Relaxed crystal structures

Nd3CdO (Pm-3m), relaxed in r2SCAN:
{"group": "Pm-3m", "cell": {"a": 4.969}, "sites": [["Nd", "3c", 0, 0.5, 0.5], ["Cd", "1a", 0, 0, 0], ["O", "1b", 0.5, 0.5, 0.5]]}

Nd3ZnO (I4/mcm), no spin, relaxed in r2SCAN:
{"group": "I4/mcm", "cell": {"a": 6.895, "c": 9.891}, "sites": [["Nd", "4a", 0, 0, 0.25], ["Nd", "8h", 0.2055, 0.7055, 0], ["Zn", "4b", 0, 0.5, 0.25], ["O", "4c", 0, 0, 0]]}

K3HgO (P21/m), relaxed in r2SCAN:
{"group": "P2_1/m", "cell": {"a": 6.791, "b": 4.255, "c": 10.289, "beta": 101.5}, "sites": [["K", "2e", 0.0382, 0.25, 0.1154], ["K", "2e", 0.5387, 0.25, 0.1188], ["K", "2e", 0.6583, 0.25, 0.6581], ["Hg", "2e", 0.1353, 0.25, 0.5639], ["O", "2e", 0.722, 0.25, 0.9104]]}
